Relaxed surfaces of CdSnP2 (I-42d)

Miller indices refer to the conventional cell with roughly a = 5.9 Å, c = 11.5 Å. A slab's termination, or an adsorbate's site, needn't be the most stable one. Unless it was free, the lattice is the bulk crystal's, which may come from another functional.

A (103) slab (16 Cd, 32 P and 16 Sn atoms), relaxed in r2SCAN+rVV10:
64
Lattice="5.9096 0 0 0 21.1606 0 0 0 27.2852" pbc="T T F"
P 4.268 0.28 7.713
P 2.481 5.821 7.8
P 1.551 10.297 8.028
Sn 5.172 19.054 8.016
P 1.292 14.651 8.398
Sn 2.885 8.219 8.489
Cd 5.356 2.346 8.622
Cd 2.673 12.552 8.784
P 4.083 4.704 8.885
P 1.504 18.986 9.193
Cd 2.63 16.6 9.273
Cd 0.296 6.079 9.394
Sn 2.807 21.103 9.715
P 4.788 8.158 10.031
Sn 0.167 10.289 10.152
P 1.434 2.031 10.268
P 4.602 12.297 10.43
Sn 0.148 14.369 10.585
Sn 2.961 3.94 11.04
P 4.52 16.37 11.005
Cd 5.904 18.533 11.29
P 1.505 5.86 11.621
P 4.332 20.58 11.704
Cd 3.084 7.858 11.993
P 1.566 9.905 12.223
Cd 5.898 1.363 12.287
Cd 3.119 11.944 12.522
P 1.564 13.994 12.681
P 4.456 3.376 12.979
Sn 3.068 15.974 13.037
P 1.58 18.032 13.265
Sn 5.907 5.364 13.546
Sn 2.953 20.085 13.739
P 4.535 7.417 14.02
Sn 0.113 9.475 14.248
P 1.501 0.912 14.306
P 4.518 11.455 14.604
Cd 0.164 13.505 14.763
Cd 2.943 2.925 14.998
P 4.521 15.544 15.062
Cd 0.13 17.591 15.292
P 1.377 4.869 15.581
P 4.46 19.589 15.664
Cd 2.949 6.915 15.996
Sn 0.006 0.349 16.245
P 1.565 9.079 16.28
Sn 3.103 11.08 16.701
P 1.647 13.152 16.855
P 4.389 2.257 17.017
Sn 3.122 15.16 17.133
P 1.833 17.291 17.254
Sn 5.762 4.346 17.571
Cd 3.25 19.37 17.891
Cd 5.585 8.849 18.012
P 4.459 6.463 18.092
P 1.128 20.745 18.4
Cd 5.628 12.896 18.501
Cd 2.401 1.943 18.663
Sn 5.84 17.23 18.797
P 4.247 10.798 18.887
Sn 2.217 6.394 19.269
P 4.506 15.152 19.257
P 5.436 19.628 19.485
P 1.313 4.008 19.573

A (101) slab (12 Cd, 24 P and 12 Sn atoms), relaxed in r2SCAN+rVV10 with the first 22 atoms held:
48
Lattice="7.1293 0 0 -2.2306 10.7563 0 0 0 30.1636" pbc="T T F"
Cd 4.68 1.115 11.794
Cd 0 6.494 11.794
P 3.527 3.31 12.451
P -1.153 8.688 12.451
Cd 1.115 2.739 13.109
Cd 3.565 8.117 13.109
P -0.072 4.903 13.804
P 2.377 10.281 13.804
Sn 4.68 4.362 14.424
Sn 0 9.74 14.424
P 1.043 1.102 15.082
P 3.493 6.48 15.082
Sn 5.795 0.608 15.739
Sn 1.115 5.986 15.739
P 4.643 2.756 16.36
P -0.037 8.134 16.36
Cd 2.231 2.231 17.055
Cd 4.68 7.609 17.055
P 1.078 4.425 17.712
P 3.527 9.803 17.712
Cd 5.795 3.854 18.37
Cd 1.115 9.232 18.37
P 1.714 6.326 7.486
Cd -0.655 7.096 8.318
P 4.959 9.163 8.323
Cd 3.863 2.195 8.422
P 1.999 4.327 8.501
Sn -0.432 3.113 9.003
Sn 2.64 8.339 9.031
P 1.329 10.641 9.647
P 5.808 5.279 9.958
Sn -1.119 10.213 10.385
Sn 3.41 4.991 10.592
P 0.025 1.642 11.053
P 2.36 7.138 11.202
P 4.523 6.013 18.949
P 2.306 0.712 19.094
Sn 7.105 0.017 19.666
Sn 2.227 5.429 19.718
P 5.824 2.105 20.249
P 0.788 7.451 20.415
Sn 5.406 6.994 21.049
Sn 3.554 1.39 21.262
Cd 2.229 9.154 21.578
P 2.768 3.998 21.818
P 4.73 9.342 21.765
Cd -0.682 3.797 21.987
P 4.426 5.182 22.763

A (211) slab (8 Cd, 16 P and 8 Sn atoms), relaxed in r2SCAN+rVV10 with the first 12 atoms held:
32
Lattice="7.1293 0 0 -0.2187 10.983 0 0 0 24.3267" pbc="T T F"
Cd 5.795 5.467 10.41
P 3.383 6.261 10.769
Cd 4.68 1.541 11.054
P 2.268 2.357 11.358
Sn 3.346 8.598 11.699
P 0.969 9.37 11.984
Sn 2.231 4.672 12.343
P 6.983 5.421 12.683
Cd 1.115 0.746 12.987
P 5.833 1.54 13.345
Cd 6.911 7.803 13.631
P 4.499 8.619 13.935
Sn 4.826 4.091 7.27
P 2.291 3.842 7.399
P 0.876 0.064 7.993
P 6.681 7.056 8.546
Cd 2.93 10.467 8.559
Cd 1.761 5.943 8.729
Sn 1.098 2.405 9.077
P 5.811 3.068 9.393
Sn -0.124 9.233 9.655
P 4.67 10.111 10.203
Sn 5.802 3.796 14.384
P 3.376 4.745 14.644
Sn 4.575 10.965 14.918
P 2.467 0.769 15.243
Cd 2.797 7.234 15.204
Cd 1.807 3.144 15.812
P 0.572 7.78 16.205
Sn 0.666 10.195 16.247
P 6.593 2.944 16.752
P 6.136 0.788 17.012

A (001) slab (6 Cd, 12 P and 6 Sn atoms), relaxed in r2SCAN+rVV10 with the first 12 atoms held:
24
Lattice="5.9096 0 0 0 5.9096 0 0 0 30.2646" pbc="T T F"
Sn 0 0 11.522
Cd 2.955 2.955 11.522
P 1.436 1.477 12.966
P 4.474 4.432 12.966
Cd 2.955 0 14.41
Sn 0 2.955 14.41
P 4.432 1.519 15.854
P 1.477 4.39 15.854
Cd 0 0 17.298
Sn 2.955 2.955 17.298
P 1.519 1.477 18.742
P 4.39 4.432 18.742
P 2.185 2.227 7.339
P 3.724 3.682 7.341
Sn 2.954 0 8.58
Cd 0 2.955 8.593
P 4.471 1.398 10.07
P 1.438 4.512 10.07
Cd 5.868 2.959 20.182
Sn 2.965 5.877 20.194
P 1.303 4.658 21.639
P 4.451 1.398 21.683
Cd 2.42 2.605 22.478
Sn 0.404 0.546 23.243

A (116) slab (12 Cd, 24 P and 12 Sn atoms), relaxed in r2SCAN+rVV10 with the first 16 atoms held:
48
Lattice="8.3575 0 0 0 13.803 0 0 0 23.5731" pbc="T T F"
Cd 0 6.212 10.687
Sn 4.179 6.212 10.687
Cd 2.089 13.114 10.687
Sn 6.268 13.114 10.687
P 2.06 1.84 11.112
P 6.298 1.786 11.137
P 0.03 8.741 11.112
P 4.149 8.688 11.137
Sn 0 2.417 12.436
Cd 4.179 2.417 12.436
Sn 2.089 9.319 12.436
Cd 6.268 9.319 12.436
P 4.208 4.946 12.861
P 8.328 4.892 12.886
P 2.119 11.794 12.886
P 6.239 11.848 12.861
P 0.092 2.816 7.319
P 1.997 9.718 7.319
Sn 5.073 0.341 7.464
P 4.131 2.607 7.487
Sn 5.374 7.242 7.464
P 6.316 9.509 7.487
Cd 8.095 0.446 7.776
Cd 2.352 7.348 7.776
Sn 2.056 3.006 8.824
Cd 6.348 3.18 8.801
Sn 0.034 9.907 8.824
Cd 4.099 10.082 8.801
P 6.245 5.711 9.346
P 4.201 12.612 9.346
P 2.106 5.499 9.435
P 8.341 12.401 9.435
Sn 6.215 5.352 14.246
Cd 2.112 5.508 14.233
Sn 4.232 12.253 14.246
Cd 8.334 12.41 14.233
P 4.317 0.943 14.614
P 6.13 7.845 14.614
P 0.151 1.219 14.736
P 1.938 8.121 14.736
Sn 2.383 2.175 15.474
Sn 8.063 9.077 15.474
Cd 6.316 2.161 15.61
Cd 4.131 9.063 15.61
P 3.166 4.333 16.426
P 7.281 11.234 16.426
P 5.361 4.333 16.479
P 5.085 11.234 16.479

A (114) slab (10 Cd, 20 P and 10 Sn atoms), relaxed in r2SCAN+rVV10 with the first 12 atoms held:
40
Lattice="8.3575 0 0 4.1787 10.1593 0 0 0 26.2762" pbc="T T F"
P 2.06 2.334 11.942
P 6.298 2.285 11.975
Cd 6.268 9.929 11.959
Sn 10.447 9.929 11.959
Cd 4.179 3.131 13.147
Sn 8.357 3.131 13.147
P 4.208 5.695 13.13
P 8.328 5.646 13.163
Sn 6.268 6.492 14.334
Cd 10.447 6.492 14.334
P 10.417 9.056 14.318
P 6.298 9.007 14.351
P 10.463 7.826 7.703
P 8.355 1.983 7.922
P 4.103 1.683 8.146
P 6.212 8.232 8.318
Cd 12.27 9.599 8.328
Sn 8.563 9.334 8.536
P 10.55 6.104 9.082
Sn 1.945 2.138 9.392
Cd 6.324 2.246 9.396
P 6.351 6.598 9.556
Sn 4.058 6.634 10.748
Cd 8.693 6.411 10.78
P 4.155 9.123 10.875
P 8.386 8.964 11.002
P 4.082 2.264 15.522
P 8.448 2.264 15.497
Cd 4.165 9.828 15.539
Sn 8.367 9.908 15.456
Cd 6.269 3.219 16.392
P 2.302 5.507 16.783
P 6.217 5.739 16.756
Sn 2.074 2.933 16.985
Cd 8.511 6.645 17.369
P 8.477 9.184 17.901
P 4.084 9.03 18.07
Cd 2.035 0.243 18.184
Sn 6.402 0.519 18.248
Sn 4.218 6.356 18.371

A (213) slab (20 Cd, 40 P and 20 Sn atoms), relaxed in r2SCAN+rVV10 with the first 30 atoms held:
80
Lattice="13.2143 0 0 -2.6429 14.0115 0 0 0 25.2752" pbc="T T F"
Sn 6.607 3.739 10.746
Sn 5.286 10.745 10.746
P 11.213 2.153 10.988
P 9.892 9.159 10.988
Sn 9.25 0.61 11.291
Sn 7.929 7.616 11.291
P -0.623 6.04 11.548
P -1.945 13.046 11.548
Cd 10.571 4.487 11.836
Cd 9.25 11.492 11.836
P 2.001 2.943 12.139
P 0.679 9.949 12.139
Cd 0 1.358 12.381
Cd -1.321 8.363 12.381
P 3.266 6.809 12.668
P 1.945 13.815 12.668
Sn 1.321 5.234 12.925
Sn 0 12.24 12.925
P 5.928 3.649 13.167
P 4.606 10.654 13.167
Sn 3.964 2.105 13.47
Sn 2.643 9.111 13.47
P 8.627 0.53 13.727
P 7.305 7.536 13.727
Cd 5.286 5.982 14.015
Cd 3.964 12.988 14.015
P 9.929 4.439 14.318
P 8.608 11.444 14.318
Cd 7.929 2.853 14.56
Cd 6.607 9.859 14.56
P 10.305 3.118 6.878
P 12.894 0.114 7.514
P 11.508 7.093 7.586
Cd 8.547 2.119 8.153
P 0.78 3.879 8.181
Cd 9.899 5.242 8.235
P -0.585 10.89 8.156
Cd 7.959 9.622 8.432
Cd 8.552 12.642 8.43
Sn 12.048 2.325 8.537
Sn 10.791 9.277 8.598
P 3.619 11.395 9.046
P 4.965 4.403 9.053
Sn 0.09 6.101 9.1
Sn -1.235 13.131 9.088
P 3.294 0.692 9.411
P 1.996 7.672 9.487
Cd 2.782 3.206 9.626
Cd 1.442 10.156 9.614
P 6.085 8.509 9.841
Cd 4.205 6.581 9.984
P 7.207 1.363 10.051
Cd 2.723 13.466 10.082
P 8.582 5.327 10.454
P 7.238 12.312 10.503
P 12.505 1.412 14.932
P 11.004 8.447 14.911
Sn 7.973 13.749 15.038
Sn 9.24 6.645 15.169
P -0.794 12.125 15.338
P 0.533 5.167 15.437
Cd 1.543 0.581 15.742
Cd 0.01 7.641 15.711
Sn 11.684 3.634 15.834
P 2.126 9.044 15.945
P 3.567 2.096 15.987
Sn 10.338 10.692 16.109
Cd 2.852 4.518 16.233
Cd 1.474 11.457 16.189
P 4.665 6.251 16.567
P 3.217 13.26 16.561
P 8.498 1.95 17.033
Sn 6.45 4.566 16.984
P 6.148 9.976 17.15
Sn 5.368 12.265 17.162
P 9.709 0.141 17.432
P 8.74 5.501 17.595
Sn 5.643 1.671 17.681
Sn 4.024 8.537 17.689
P 9.809 3.555 17.874

A (213) slab (20 Cd, 40 P and 20 Sn atoms), relaxed in r2SCAN+rVV10 with the first 30 atoms held:
80
Lattice="13.2143 0 0 -2.6429 14.0115 0 0 0 25.2752" pbc="T T F"
Sn 6.607 3.739 10.746
Sn 5.286 10.745 10.746
P 11.213 2.153 10.988
P 9.892 9.159 10.988
Sn 9.25 0.61 11.291
Sn 7.929 7.616 11.291
P -0.623 6.04 11.548
P -1.945 13.046 11.548
Cd 10.571 4.487 11.836
Cd 9.25 11.492 11.836
P 2.001 2.943 12.139
P 0.679 9.949 12.139
Cd 0 1.358 12.381
Cd -1.321 8.363 12.381
P 3.266 6.809 12.668
P 1.945 13.815 12.668
Sn 1.321 5.234 12.925
Sn 0 12.24 12.925
P 5.928 3.649 13.167
P 4.606 10.654 13.167
Sn 3.964 2.105 13.47
Sn 2.643 9.111 13.47
P 8.627 0.53 13.727
P 7.305 7.536 13.727
Cd 5.286 5.982 14.015
Cd 3.964 12.988 14.015
P 9.929 4.439 14.318
P 8.608 11.444 14.318
Cd 7.929 2.853 14.56
Cd 6.607 9.859 14.56
P 10.3 3.132 6.876
P 12.879 0.123 7.513
P 11.485 7.106 7.582
Cd 8.55 2.126 8.154
P 0.772 3.897 8.187
Cd 9.883 5.252 8.233
P -0.591 10.92 8.159
Cd 7.956 9.64 8.448
Cd 8.542 12.644 8.426
Sn 12.044 2.335 8.533
Sn 10.797 9.294 8.601
P 4.944 4.442 9.088
Sn 0.077 6.126 9.093
P 3.611 11.425 9.063
Sn -1.238 13.165 9.09
P 3.318 0.706 9.256
P 1.994 7.697 9.354
Cd 2.781 3.187 9.615
Cd 1.435 10.162 9.606
P 6.078 8.505 9.842
P 7.205 1.363 10.047
Cd 4.152 6.603 10.043
Cd 2.689 13.491 10.103
P 8.582 5.326 10.459
P 7.237 12.312 10.508
P 12.509 1.411 14.933
P 11.005 8.448 14.912
Sn 7.978 13.748 15.03
Sn 9.241 6.647 15.169
P -0.793 12.12 15.339
P 0.54 5.166 15.44
Cd 1.544 0.574 15.743
Cd 0.01 7.641 15.712
Sn 11.692 3.634 15.827
P 2.127 9.041 15.946
P 3.562 2.095 15.988
Sn 10.337 10.69 16.112
Cd 2.86 4.519 16.236
Cd 1.474 11.454 16.189
P 4.676 6.247 16.577
P 3.221 13.256 16.567
P 8.522 1.94 17.038
Sn 6.463 4.569 16.963
P 6.144 9.974 17.15
Sn 5.371 12.265 17.174
P 9.729 0.13 17.43
Sn 5.656 1.679 17.649
P 8.75 5.494 17.604
Sn 4.02 8.535 17.696
P 9.824 3.551 17.869

A (101) slab (12 Cd, 24 P and 12 Sn atoms), relaxed in r2SCAN+rVV10 with the first 24 atoms held:
48
Lattice="7.1293 0 0 -2.2306 10.7563 0 0 0 30.8213" pbc="T T F"
Cd 4.68 1.115 11.794
Cd 0 6.494 11.794
P 3.527 3.31 12.451
P -1.153 8.688 12.451
Cd 1.115 2.739 13.109
Cd 3.565 8.117 13.109
P -0.072 4.903 13.804
P 2.377 10.281 13.804
Sn 4.68 4.362 14.424
Sn 0 9.74 14.424
P 1.043 1.102 15.082
P 3.493 6.48 15.082
Sn 5.795 0.608 15.739
Sn 1.115 5.986 15.739
P 4.643 2.756 16.36
P -0.037 8.134 16.36
Cd 2.231 2.231 17.055
Cd 4.68 7.609 17.055
P 1.078 4.425 17.712
P 3.527 9.803 17.712
Cd 5.795 3.854 18.37
Cd 1.115 9.232 18.37
P 2.159 0.64 19.065
P 4.608 6.018 19.065
P 1.665 6.701 7.576
P 2.205 4.692 8.236
Cd -0.712 7.291 8.278
P 4.899 9.279 8.406
Sn 2.603 8.519 9.245
Sn 0.315 3.557 9.584
P 1.401 10.747 9.621
P 5.816 5.368 9.838
Sn -0.923 10.186 10.378
Sn 3.461 4.931 10.532
P 0.032 1.581 11.044
P 2.406 7.041 11.248
Sn 6.954 0.104 19.694
Sn 2.257 5.393 19.694
P 5.626 2.165 20.313
P 0.963 7.512 20.332
Sn -1.447 7.153 21.093
Sn 3.379 1.247 21.209
P 2.149 3.585 21.566
Cd 2.346 9.121 21.636
P 4.811 9.446 21.803
Cd -0.382 3.747 21.931
Cd 3.82 4.817 22.816
P -1.157 5.805 23.219

A (001) slab (12 Cd, 24 P and 12 Sn atoms), relaxed in r2SCAN+rVV10:
48
Lattice="5.9096 0 0 0 11.8193 0 0 0 31.7087" pbc="T T F"
P 3.8 2.256 7.124
P 2.137 3.718 7.138
Sn 0.007 2.981 8.533
Sn 5.189 8.178 8.748
Cd 3.281 0.487 8.848
Cd 2.619 5.501 8.852
P 4.56 10.362 9.905
P 1.405 7.426 10.009
P 1.329 1.482 10.125
P 4.608 4.508 10.117
Cd 2.989 8.916 11.419
Cd 3.001 2.962 11.462
Sn 0.027 11.739 11.539
Sn 0.09 5.942 11.596
P 4.448 1.403 12.938
P 4.456 7.399 12.949
P 1.554 4.461 12.988
P 1.533 10.333 12.976
Cd 0.027 2.927 14.37
Sn 3.019 5.921 14.409
Cd 0.034 8.859 14.436
Sn 2.984 11.815 14.42
P 4.446 4.418 15.837
P 1.537 1.477 15.854
P 1.573 7.387 15.854
P 4.446 10.356 15.871
Cd 0.027 0.028 17.338
Sn 2.984 2.959 17.288
Cd 0.034 5.915 17.273
Sn 3.019 8.853 17.299
P 1.533 4.441 18.733
P 1.554 10.313 18.72
P 4.448 1.552 18.77
P 4.456 7.375 18.76
Sn 0.09 8.832 20.113
Sn 0.027 3.035 20.169
Cd 3.001 11.813 20.247
Cd 2.989 5.858 20.29
P 1.329 1.473 21.584
P 4.608 10.266 21.592
P 1.405 7.349 21.7
P 4.56 4.412 21.804
Cd 3.281 2.468 22.861
Cd 2.619 9.273 22.857
Sn 5.189 6.596 22.96
Sn 0.007 11.793 23.175
P 3.8 0.699 24.585
P 2.137 11.056 24.57
